Relaxed structures: Ia-3 Y2O3(110) on Pnma YAlO3(001)

1 cell of Y2O3(110) on 2 of YAlO3(001), with [1-1-1] along [110]; the film is strained by +0.3% and −1.7% in the plane and +0.6% along its normal. The learned potential PET-MAD placed the film on the substrate, for up to three pairs of terminations. DFT then relaxed up to 6 Å on each side of the interface, with the rest of the substrate held and the rest of the film rigid, and the same atoms of each slab alone.

The strained slab of Ia-3 Y2O3(110) alone (60 O and 40 Y atoms), relaxed in r2SCAN+rVV10:
100
Lattice="5.3082 7.3587 0 -5.3082 7.3587 0 0 0 30.72" pbc="T T F"
O -4.86 7.224 6.715
O 1.152 11.097 6.739
Y -0.418 5.882 6.772
O -1.68 7.659 6.799
O 0.551 3.926 6.921
Y -0.153 1.883 6.993
Y -0.127 9.27 6.983
O 1.084 7.297 7.086
O -1.637 10.773 7.134
Y -0.403 12.626 7.172
Y -3.142 7.206 8.353
O 3.538 9.311 8.366
O -1.618 5.415 8.494
Y 2.158 3.79 8.612
O 3.244 5.75 8.653
Y 2.169 11.09 8.701
O 1.075 1.763 8.763
Y 2.155 7.628 8.992
O 0.675 9.422 9.022
O 0.79 12.842 9.026
Y -0.493 2.146 10.381
O -2.16 7.514 10.412
O -1.709 10.868 10.425
O 0.76 4.062 10.503
Y -0.865 5.588 10.619
Y -0.844 12.924 10.605
O 0.763 7.096 10.701
O -2.111 3.635 10.767
O 3.635 7.659 10.781
Y -0.534 9.032 10.854
O 0.631 1.738 12.238
Y 2.125 3.515 12.226
O 0.766 13.012 12.154
O 1.079 9.421 12.4
Y -3.168 7.425 12.479
Y 2.141 7.424 12.478
O 3.203 5.425 12.556
O -1.659 5.751 12.721
Y 2.156 11.334 12.73
O -1.791 9.195 12.803
Y -0.513 13.171 14.109
O 1.105 3.835 14.204
O 0.665 7.19 14.192
O 3.521 7.738 14.267
Y -0.162 1.902 14.362
Y -0.181 9.263 14.361
O -1.788 3.423 14.454
O -4.2 7.329 14.519
O 0.671 11.337 14.529
Y -0.516 5.354 14.612
O -1.789 9.333 15.919
O 3.652 5.419 16.002
Y 2.153 7.193 15.989
Y 2.14 3.745 16.243
O -2.101 5.745 16.165
Y 2.142 11.105 16.243
O 1.078 9.105 16.322
O 0.631 2.072 16.485
Y -3.179 7.657 16.496
O 0.764 5.516 16.567
Y -0.511 9.496 17.873
O -1.695 3.512 17.957
O 3.172 7.518 17.967
O 0.762 11.426 18.031
Y -0.845 5.587 18.125
Y -0.866 12.947 18.125
O -4.548 7.11 18.218
O -1.692 7.66 18.294
O -2.13 11.014 18.281
Y -0.514 1.676 18.378
O 0.77 5.636 19.666
O 0.627 9.099 19.761
Y 2.118 10.871 19.756
O 1.075 2.066 19.94
Y -3.185 7.423 19.998
Y 2.146 7.429 19.987
O -2.118 5.425 20.067
Y 2.153 3.987 20.227
O 3.655 5.756 20.27
O 3.531 9.198 20.345
Y -0.565 5.807 21.643
O -1.798 7.736 21.748
O 1.051 11.206 21.714
O -4.646 7.188 21.754
Y -0.199 9.265 21.898
Y -0.178 1.893 21.987
O 1.098 7.334 21.997
O -1.818 10.822 22.023
O 0.676 3.981 22.065
Y -0.571 12.763 22.304
O -1.723 5.381 23.431
O 3.453 9.279 23.396
Y -3.196 7.121 23.459
Y 2.103 3.745 23.618
Y 2.078 11.127 23.643
O 3.007 5.74 23.78
Y 2.103 7.744 23.838
O -3.947 9.125 23.821
O 0.645 9.358 23.952
O 0.817 12.848 24.016

The interface (28 Al, 144 O and 68 Y atoms), relaxed in r2SCAN+rVV10:
240
Lattice="5.3082 7.3587 0 -5.3082 7.3587 0 0 0 50.4" pbc="T T F"
O -1.916 7.465 6.837
O 3.392 7.465 6.837
O 1.704 3.605 6.925
O 1.704 10.964 6.925
O 0.145 5.619 7.437
O 0.145 12.978 7.437
Y -2.851 5.644 7.764
Y 2.457 5.644 7.764
Y -2.548 9.334 7.822
Y 2.76 9.334 7.822
Al 0.192 3.791 7.908
Al -0.358 7.308 7.865
Al 4.95 7.308 7.865
Al 0.192 11.15 7.908
O -0.114 1.831 8.03
O -0.114 9.19 8.03
O -1.508 3.99 8.794
O -1.508 11.349 8.794
O -1.44 6.945 9.219
O 3.868 6.945 9.219
O -4.115 7.127 9.25
O 1.193 7.127 9.25
O 1.087 3.94 9.49
O 1.087 11.298 9.49
O -2.738 9.215 10.051
O 2.57 9.215 10.051
Y -0.212 5.529 10.426
Y -0.212 12.888 10.426
Y 0.251 1.824 10.478
Al -2.646 3.687 10.492
Al -2.647 7.352 10.497
Al 2.661 7.352 10.497
Y 0.251 9.183 10.478
Al -2.647 11.046 10.492
O -2.558 5.495 10.94
O 2.75 5.495 10.94
O -1.076 3.365 11.519
O -1.076 10.724 11.519
O -1.124 7.72 11.617
O 4.185 7.72 11.617
O 1.568 3.343 12.026
O -3.788 7.678 11.962
O 1.52 7.678 11.962
O 1.568 10.701 12.026
O 0.111 5.519 12.644
O 0.111 12.878 12.644
Y -2.378 9.198 13.013
Y 2.93 9.198 13.013
Al 0 0 13.073
Al 0 3.679 13.073
Y -2.93 5.519 13.134
Y 2.378 5.519 13.134
Al 0 7.359 13.073
Al 0 11.038 13.073
O -0.111 1.84 13.503
O -0.111 9.198 13.503
O -1.556 4.001 14.14
O -1.556 7.037 14.14
O 3.752 7.037 14.14
O -1.556 11.36 14.14
O 1.098 4.001 14.591
O -4.21 7.037 14.591
O 1.098 7.037 14.591
O 1.098 11.36 14.591
O -2.765 9.198 15.228
O 2.543 9.198 15.228
Y -0.276 5.519 15.597
Y -0.276 12.878 15.597
Y 0.276 1.84 15.718
Al -2.654 3.679 15.658
Al 2.654 3.679 15.658
Al -2.654 7.359 15.658
Al 2.654 7.359 15.658
Y 0.276 9.198 15.718
O -2.543 5.519 16.087
O 2.765 5.519 16.087
O -1.098 3.357 16.724
O -1.098 7.681 16.724
O 4.21 7.681 16.724
O -1.098 10.716 16.724
O 1.556 3.357 17.175
O -3.752 7.681 17.175
O 1.556 7.681 17.175
O 1.556 10.716 17.175
O 0.111 5.519 17.812
O 0.111 12.878 17.812
Al 0 0 18.241
Al 0 3.679 18.241
Al 0 7.359 18.241
Y -2.378 9.198 18.181
Y 2.93 9.198 18.181
Al 0 11.038 18.241
Y -2.93 5.519 18.302
Y 2.378 5.519 18.302
O -0.111 1.84 18.671
O -0.111 9.198 18.671
O -1.523 4.048 19.275
O 3.729 7.046 19.28
O -1.55 11.389 19.314
O -1.546 7.005 19.36
O -4.176 7.032 19.745
O 1.1 3.932 19.828
O 1.093 7.043 19.756
O 1.13 11.4 19.805
O -2.651 9.225 20.433
O 2.486 9.269 20.37
Al -2.543 3.677 20.717
Y -0.388 12.936 20.713
Y -0.2 5.497 20.815
Y 0.155 9.095 20.811
Y 0.334 1.799 20.853
Al -2.614 7.335 20.904
Al 2.625 7.419 20.955
Al -2.631 11.051 20.957
O 2.654 5.517 21.306
O -2.591 5.399 21.466
O 4.286 7.609 21.746
O -1.067 3.366 21.808
O -0.873 10.801 21.794
O -1.033 7.511 21.928
O -3.758 7.735 22.24
O 1.44 8.012 22.273
O 1.627 3.244 22.712
O 0.148 5.381 23.104
Al -5.226 7.339 23.202
Al -0.118 3.484 23.309
Al 0.222 7.179 23.311
Al -0.263 11.273 23.347
O -0.566 13.001 23.259
Y -2.451 5.483 23.804
O -0.247 1.646 23.861
O 1.366 10.976 23.901
Y -2.849 8.884 24.137
Y 2.534 5.26 24.331
O -3.981 6.911 24.533
O -1.404 10.66 24.538
O 1.662 7.243 24.573
O -1.103 7.391 24.568
Y 2.734 9.221 24.645
O -1.244 3.835 24.719
O 1.172 5.043 26.118
O 3.952 5.635 26.193
O -3.642 9.159 26.202
Y 0.035 11.107 26.263
Y -4.975 7.151 26.449
Y 0.328 7.174 26.384
O 1.237 9.261 26.43
O 3.999 8.72 26.503
Y -0.038 3.253 26.627
O 1.482 12.564 26.743
O -1.292 7.268 27.907
Y 2.647 5.125 27.953
O -1.148 10.711 28.04
O -1.591 3.677 28.194
Y -2.667 9.039 28.249
Y 2.641 9.051 28.241
O 1.562 7.034 28.299
Y -2.682 5.587 28.529
O -4.168 7.407 28.541
O 1.256 3.455 28.554
Y -0.012 7.431 29.889
O 3.663 5.458 29.962
O 4.101 8.806 29.968
O 1.255 9.357 30.039
Y -0.34 3.519 30.137
Y -0.367 10.89 30.156
O -1.174 5.595 30.325
O -1.626 8.946 30.298
O 1.257 12.405 30.256
Y -0.019 14.335 30.4
O 1.266 3.595 31.697
O 1.132 7.039 31.781
Y 2.625 8.816 31.769
O -3.729 7.364 31.943
Y -2.667 5.366 32.021
Y 2.64 5.367 32.022
O -1.605 3.368 32.099
O 4.017 7.137 32.346
Y -2.652 9.276 32.273
O -1.158 11.052 32.263
Y -0.013 3.755 33.651
O 1.606 9.136 33.747
O 1.166 12.491 33.734
O -1.287 5.681 33.809
Y -4.989 7.205 33.904
Y 0.338 7.203 33.905
O -1.288 8.724 33.997
O 1.171 1.921 34.072
O 1.609 5.271 34.062
Y -0.015 10.655 34.155
O -1.156 3.361 35.545
Y -2.655 5.136 35.532
O 4.019 7.275 35.462
O -1.601 11.046 35.707
Y -2.666 9.048 35.786
Y 2.64 9.047 35.786
O -3.729 7.047 35.865
Y 2.629 5.599 36.039
O 1.131 7.373 36.027
O 1.264 10.817 36.109
Y -0.01 0.08 37.416
O -1.636 5.46 37.51
O -1.195 8.813 37.5
O 1.262 2.009 37.574
Y -0.366 3.531 37.667
Y -0.345 10.888 37.668
O 1.261 5.052 37.761
O 3.679 8.956 37.824
O -1.192 12.961 37.837
Y -0.014 6.977 37.92
O 1.27 10.937 39.209
O -4.181 7.042 39.304
Y -2.69 8.814 39.299
Y -2.662 5.372 39.53
Y 2.623 5.365 39.541
O 1.575 7.367 39.483
O -1.618 10.726 39.61
O -1.153 3.698 39.812
Y 2.653 9.288 39.769
O -1.277 7.141 39.888
Y -0.065 11.108 41.186
O 1.162 5.131 41.297
O 4.011 5.678 41.291
O -3.757 9.148 41.257
Y -5.006 7.207 41.441
O -3.71 5.276 41.54
Y 0.323 7.194 41.53
O 3.99 8.764 41.566
O 1.176 9.282 41.608
Y -0.071 3.347 41.847
O -1.355 7.221 42.939
Y 2.612 5.064 43.002
O -1.222 10.682 42.974
Y 2.604 9.046 43.161
Y -2.73 9.07 43.186
O -1.801 3.683 43.322
Y -2.705 5.686 43.381
O 1.861 7.067 43.364
O -4.163 7.3 43.495
O 1.317 3.431 43.559

The interface (28 Al, 144 O and 68 Y atoms), relaxed in r2SCAN+rVV10:
240
Lattice="5.3082 7.3587 0 -5.3082 7.3587 0 0 0 50.4" pbc="T T F"
O 1.718 3.551 6.954
O -3.591 7.488 6.956
O 1.717 7.488 6.956
O 1.718 10.91 6.954
O 0.017 5.519 7.495
O 0.017 12.878 7.495
Y -2.881 5.521 7.761
Y 2.428 5.521 7.761
Y -2.543 9.202 7.791
Y 2.765 9.202 7.791
Al 0.158 3.725 7.918
Al -5.151 7.313 7.919
Al 0.158 7.313 7.919
Al 0.158 11.084 7.918
O -0.21 1.84 7.988
O -0.21 9.199 7.988
O -1.521 3.954 8.88
O -1.52 7.083 8.882
O 3.788 7.083 8.882
O -1.521 11.312 8.88
O 1.081 3.957 9.471
O -4.226 7.078 9.47
O 1.082 7.078 9.47
O 1.081 11.316 9.471
O -2.796 9.198 10.003
O 2.512 9.198 10.003
Y -0.292 5.519 10.349
Y -0.292 12.878 10.349
Al -2.644 3.677 10.435
Al -2.644 7.36 10.435
Al 2.664 7.36 10.435
Al -2.644 11.036 10.435
Y 0.253 1.84 10.489
Y 0.253 9.198 10.489
O -2.518 5.518 10.861
O 2.791 5.518 10.861
O -1.103 3.342 11.507
O -1.103 7.696 11.507
O 4.205 7.696 11.507
O -1.103 10.7 11.507
O 1.565 3.35 11.977
O -3.743 7.687 11.978
O 1.565 7.687 11.978
O 1.565 10.709 11.977
O 0.111 5.519 12.592
O 0.111 12.878 12.592
Al 0 0 13.022
Al 0 3.679 13.022
Al 0 7.359 13.022
Y -2.378 9.198 12.961
Y 2.93 9.198 12.961
Al 0 11.038 13.022
Y -2.93 5.519 13.083
Y 2.378 5.519 13.083
O -0.111 1.84 13.451
O -0.111 9.198 13.451
O -1.556 4.001 14.088
O -1.556 7.037 14.088
O 3.752 7.037 14.088
O -1.556 11.36 14.088
O 1.098 4.001 14.54
O -4.21 7.037 14.54
O 1.098 7.037 14.54
O 1.098 11.36 14.54
O -2.765 9.198 15.176
O 2.543 9.198 15.176
Y -0.276 5.519 15.545
Y -0.276 12.878 15.545
Al -2.654 3.679 15.606
Al 2.654 3.679 15.606
Al -2.654 7.359 15.606
Al 2.654 7.359 15.606
Y 0.276 1.84 15.667
Y 0.276 9.198 15.667
O -2.543 5.519 16.035
O 2.765 5.519 16.035
O -1.098 3.357 16.672
O -1.098 7.681 16.672
O 4.21 7.681 16.672
O -1.098 10.716 16.672
O 1.556 3.357 17.124
O -3.752 7.681 17.124
O 1.556 7.681 17.124
O 1.556 10.716 17.124
O 0.111 5.519 17.761
O 0.111 12.878 17.761
Y -2.378 9.198 18.129
Y 2.93 9.198 18.129
Al 0 0 18.19
Al 0 3.679 18.19
Al 0 7.359 18.19
Al 0 11.038 18.19
Y -2.93 5.519 18.251
Y 2.378 5.519 18.251
O -0.111 1.84 18.619
O -0.111 9.198 18.619
O -1.568 4.018 19.24
O -1.571 7.028 19.235
O 3.744 7.041 19.231
O -1.567 11.349 19.227
O 1.104 3.99 19.719
O -4.204 7.033 19.732
O 1.108 7.053 19.72
O 1.108 11.359 19.734
O -2.807 9.184 20.368
O 2.537 9.213 20.361
Y -0.292 5.526 20.7
Y -0.256 12.874 20.712
Y 0.274 1.821 20.804
Al -2.644 3.696 20.846
Al -2.644 7.354 20.833
Al 2.66 7.391 20.782
Y 0.318 9.22 20.798
Al -2.648 10.998 20.771
O 2.764 5.509 21.161
O -2.514 5.531 21.281
O -1.023 3.419 21.695
O 4.254 7.579 21.708
O -1.006 7.65 21.679
O -1.04 10.79 21.698
O 1.541 3.402 22.399
O -3.781 7.602 22.423
O 1.584 7.643 22.404
O 1.575 10.789 22.432
O 0.207 5.534 23.146
Al -0.165 3.62 23.221
Al 5.103 7.389 23.244
Al -0.133 7.473 23.212
Al -0.175 10.965 23.237
O 0.119 12.862 23.18
Y 2.458 5.505 23.286
Y -2.872 5.53 23.648
O 0.026 1.8 23.818
Y -2.897 9.165 23.851
O 0.156 9.242 23.866
Y 2.556 9.227 23.936
O -1.607 7.295 24.22
O -1.583 3.819 24.296
O 3.597 7.166 24.31
O -1.731 11.148 24.254
O -2.928 5.578 25.964
O -2.974 9.115 26.047
O 2.817 9.258 26.164
Y -1.35 10.741 26.403
Y -1.422 7.293 26.451
Y 3.853 7.287 26.542
Y -1.506 3.923 26.581
O -0.036 5.626 26.675
O -0.507 12.693 26.652
O -0.197 9.059 26.956
Y 1.186 13.061 27.965
O 2.369 7.072 28.091
O -0.087 0.304 28.188
Y 1.523 9.148 28.228
Y -3.777 9.177 28.24
O -2.554 11.085 28.171
O -0.117 3.304 28.34
O -2.533 7.245 28.404
O 2.376 11.221 28.354
Y 1.129 5.241 28.495
O -0.076 9.24 29.849
Y 3.853 7.075 29.925
O 0.05 12.67 29.906
Y -1.473 3.632 30.132
O -0.428 5.637 30.065
O 2.778 8.998 30.215
Y -1.474 11.001 30.179
Y -1.485 7.562 30.392
O -2.989 9.321 30.381
O 2.459 5.425 30.481
Y 1.187 9.39 31.774
O 0.002 3.406 31.858
O -2.848 3.961 31.933
O 4.87 7.412 31.869
Y 0.852 5.481 32.026
Y 0.831 12.841 32.026
O -2.85 7.004 32.119
O 0.006 7.554 32.196
O -0.432 10.908 32.182
Y -4.124 8.929 32.279
O 2.463 5.547 33.584
Y -1.486 3.409 33.656
O 2.329 8.991 33.668
O -2.531 9.316 33.83
Y -1.469 7.318 33.908
Y 3.838 7.319 33.909
O -0.408 5.32 33.986
O -0.093 1.73 34.233
Y -1.455 11.228 34.16
O 0.039 13.004 34.15
Y 1.184 5.706 35.538
O -2.505 3.729 35.634
O -2.945 7.084 35.621
O -0.09 7.632 35.696
Y -3.792 9.157 35.791
Y 1.535 9.154 35.792
O 2.806 7.223 35.949
O -0.091 10.676 35.884
O 2.368 3.872 35.959
Y 1.182 12.607 36.042
O -0.092 1.868 37.349
O 0.042 5.313 37.432
Y -1.458 7.088 37.419
O -0.404 12.998 37.594
Y -1.471 3.64 37.673
Y -1.469 10.999 37.673
O -2.532 8.999 37.752
Y 3.826 7.551 37.926
O 2.328 9.325 37.914
O -2.847 5.411 37.996
Y 1.164 2.03 39.3
O 2.461 3.969 39.446
O -0.413 7.43 39.381
O 0.026 10.765 39.368
Y 0.833 5.48 39.532
O 2.461 7.002 39.649
Y 0.858 12.856 39.552
O -0.01 0.193 39.725
O -0.46 3.553 39.739
Y 1.204 8.921 39.773
O -2.82 5.577 41.13
O -2.94 9.004 41.134
Y -1.459 10.799 41.163
O 2.775 9.302 41.389
Y -1.444 7.334 41.457
Y 3.857 7.277 41.544
O -0.365 12.673 41.502
O 0.084 5.653 41.663
Y -1.44 3.855 41.807
O -0.075 9.115 41.785
O 0.059 0.291 43.023
Y -4.01 5.795 42.994
O -2.518 11.126 43.065
O 2.256 7.139 43.238
Y -3.74 9.156 43.174
Y 1.541 9.18 43.165
O 0.015 3.41 43.365
Y 1.285 5.18 43.393
O -2.459 7.328 43.413
O 2.15 11.194 43.446

The strained slab of Ia-3 Y2O3(110) alone (60 O and 40 Y atoms), relaxed in r2SCAN+rVV10:
100
Lattice="5.3082 7.3587 0 -5.3082 7.3587 0 0 0 30.72" pbc="T T F"
O -2.794 5.593 6.703
O -2.957 9.07 6.772
O 3.07 9.31 6.911
Y -1.507 10.693 6.892
O -0.608 12.691 6.957
Y -1.528 7.308 7.085
Y 3.802 7.33 7.11
Y -1.501 3.957 7.273
O -0.026 5.692 7.293
O -0.162 9.158 7.34
Y 1.126 13.033 8.423
O -0.12 0.253 8.703
O 2.373 7.091 8.656
Y 1.524 9.179 8.744
O -2.514 11.088 8.727
Y -3.807 9.168 8.829
O -0.099 3.339 8.975
O -2.56 7.23 9.011
O 2.357 11.247 8.969
Y 1.134 5.26 9.085
O -0.082 9.233 10.379
Y 3.848 7.083 10.495
O 0.038 12.676 10.454
Y -1.488 3.648 10.726
O -0.424 5.651 10.651
Y -1.464 11.003 10.74
O 2.771 9.007 10.777
Y -1.492 7.564 10.97
O -2.986 9.332 10.964
O 2.462 5.434 11.051
Y 1.184 9.395 12.345
O -0.001 3.41 12.429
O 4.867 7.417 12.439
O -2.851 3.966 12.503
Y 0.849 5.486 12.597
Y 0.828 12.846 12.596
O -2.853 7.008 12.69
O 0.002 7.558 12.766
Y -4.128 8.934 12.849
O -0.435 10.913 12.753
Y -1.489 3.414 14.226
O 2.46 5.552 14.154
O 2.326 8.995 14.238
O -2.534 9.32 14.401
Y -1.472 7.323 14.478
Y 3.835 7.324 14.48
O -0.411 5.324 14.556
Y -1.458 11.233 14.73
O 0.036 13.009 14.721
O -0.097 1.735 14.804
Y 1.181 5.711 16.109
O -2.508 3.734 16.204
O -2.948 7.089 16.192
O -0.093 7.637 16.267
Y -3.795 9.162 16.361
Y 1.532 9.159 16.362
O 2.365 3.877 16.53
O 2.803 7.228 16.52
O -0.094 10.68 16.454
Y 1.179 12.612 16.613
O -0.095 1.873 17.919
O 0.039 5.318 18.002
Y -1.461 7.092 17.989
Y -1.474 3.644 18.243
Y -1.472 11.004 18.243
O -0.407 13.003 18.165
O -2.535 9.004 18.322
Y 3.823 7.556 18.496
O 2.325 9.33 18.485
O -2.85 5.415 18.567
Y 1.161 2.035 19.871
O 0.023 10.77 19.939
O 2.458 3.974 20.016
O -0.416 7.434 19.951
Y 0.83 5.485 20.103
Y 0.855 12.861 20.123
O 2.458 7.007 20.219
O -0.013 0.198 20.296
O -0.463 3.557 20.31
Y 1.201 8.926 20.344
O -2.823 5.582 21.701
O -2.943 9.009 21.705
Y -1.462 10.804 21.733
Y -1.447 7.339 22.027
O 2.771 9.306 21.959
Y 3.853 7.282 22.115
O -0.368 12.678 22.073
O 0.081 5.658 22.233
Y -1.443 3.86 22.377
O -0.078 9.12 22.356
O 0.056 0.296 23.594
Y -4.013 5.8 23.564
O -2.522 11.131 23.636
Y -3.743 9.161 23.745
Y 1.538 9.185 23.735
O 2.253 7.144 23.809
O 0.012 3.415 23.935
Y 1.282 5.185 23.963
O -2.462 7.332 23.984
O 2.147 11.199 24.017
